Relaxed structures: CsCrTe2

Biaxial strain was applied to CsCrTe2 in the (0001) plane. Positive strain is tensile. Indices refer to the conventional cell of the ordered crystal (R3m). The atoms and the rest of the lattice relaxed, so that the only stress is the imposed one.

CsCrTe2 (R3m), spin-polarized, relaxed in WC (GPAW):
{"group": "R3m", "cell": {"a": 4.123, "c": 25.287}, "sites": [["Cr", "3a", 0, 0, 0.1679], ["Cs", "3a", 0, 0, 0.9998], ["Te", "3a", 0, 0, 0.5557], ["Te", "3a", 0, 0, 0.7795]]}

CsCrTe2 (R3m), -1% biaxial strain in the (0001) plane, spin-polarized, relaxed in PBEsol (VASP):
{"group": "R3m", "cell": {"a": 4.085, "c": 25.462}, "sites": [["Cr", "3a", 0, 0, 0.1679], ["Cs", "3a", 0, 0, 0.9999], ["Te", "3a", 0, 0, 0.5558], ["Te", "3a", 0, 0, 0.7794]]}

CsCrTe2 (R3m), -1% biaxial strain in the (0001) plane, spin-polarized, relaxed in r2SCAN (VASP):
{"group": "R3m", "cell": {"a": 4.157, "c": 26.061}, "sites": [["Cr", "3a", 0, 0, 0.1677], ["Cs", "3a", 0, 0, 0.0001], ["Te", "3a", 0, 0, 0.556], ["Te", "3a", 0, 0, 0.7791]]}

CsCrTe2 (R3m), -0.5% biaxial strain in the (0001) plane, spin-polarized, relaxed in PBEsol (VASP):
{"group": "R3m", "cell": {"a": 4.105, "c": 25.381}, "sites": [["Cr", "3a", 0, 0, 0.8321], ["Cs", "3a", 0, 0, 0.0001], ["Te", "3a", 0, 0, 0.2205], ["Te", "3a", 0, 0, 0.4444]]}

CsCrTe2 (R3m), -0.5% biaxial strain in the (0001) plane, spin-polarized, relaxed in r2SCAN (VASP):
{"group": "R3m", "cell": {"a": 4.178, "c": 25.989}, "sites": [["Cr", "3a", 0, 0, 0.1677], ["Cs", "3a", 0, 0, 0.0001], ["Te", "3a", 0, 0, 0.5559], ["Te", "3a", 0, 0, 0.7792]]}

CsCrTe2 (R3m), +0.5% biaxial strain in the (0001) plane, spin-polarized, relaxed in PBEsol (VASP):
{"group": "R3m", "cell": {"a": 4.146, "c": 25.22}, "sites": [["Cr", "3a", 0, 0, 0.8321], ["Cs", "3a", 0, 0, 0.0002], ["Te", "3a", 0, 0, 0.2202], ["Te", "3a", 0, 0, 0.4446]]}

CsCrTe2 (R3m), +0.5% biaxial strain in the (0001) plane, spin-polarized, relaxed in r2SCAN (VASP):
{"group": "R3m", "cell": {"a": 4.22, "c": 25.845}, "sites": [["Cr", "3a", 0, 0, 0.1678], ["Cs", "3a", 0, 0, 0], ["Te", "3a", 0, 0, 0.5557], ["Te", "3a", 0, 0, 0.7794]]}

CsCrTe2 (R3m), +1% biaxial strain in the (0001) plane, spin-polarized, relaxed in PBEsol (VASP):
{"group": "R3m", "cell": {"a": 4.167, "c": 25.14}, "sites": [["Cr", "3a", 0, 0, 0.168], ["Cs", "3a", 0, 0, 0.9997], ["Te", "3a", 0, 0, 0.5553], ["Te", "3a", 0, 0, 0.78]]}

CsCrTe2 (R3m), +1% biaxial strain in the (0001) plane, spin-polarized, relaxed in WC (GPAW):
{"group": "R3m", "cell": {"a": 4.164, "c": 25.126}, "sites": [["Cr", "3a", 0, 0, 0.168], ["Cs", "3a", 0, 0, 0.9997], ["Te", "3a", 0, 0, 0.5554], ["Te", "3a", 0, 0, 0.7798]]}

CsCrTe2 (R3m), +1% biaxial strain in the (0001) plane, spin-polarized, relaxed in r2SCAN (VASP):
{"group": "R3m", "cell": {"a": 4.241, "c": 25.773}, "sites": [["Cr", "3a", 0, 0, 0.1678], ["Cs", "3a", 0, 0, 0.9999], ["Te", "3a", 0, 0, 0.5556], ["Te", "3a", 0, 0, 0.7796]]}

CsCrTe2 (R3m), +1% biaxial strain in the (0001) plane, other dimensions held, spin-polarized, relaxed in PBEsol (VASP):
{"group": "R3m", "cell": {"a": 4.167, "c": 25.3}, "sites": [["Cr", "3a", 0, 0, 0.1679], ["Cs", "3a", 0, 0, 0.9997], ["Te", "3a", 0, 0, 0.5551], ["Te", "3a", 0, 0, 0.7801]]}

CsCrTe2 (R3m), +1% biaxial strain in the (0001) plane, other dimensions held, spin-polarized, relaxed in r2SCAN (VASP):
{"group": "R3m", "cell": {"a": 4.241, "c": 25.916}, "sites": [["Cr", "3a", 0, 0, 0.1678], ["Cs", "3a", 0, 0, 0.9999], ["Te", "3a", 0, 0, 0.5555], ["Te", "3a", 0, 0, 0.7797]]}
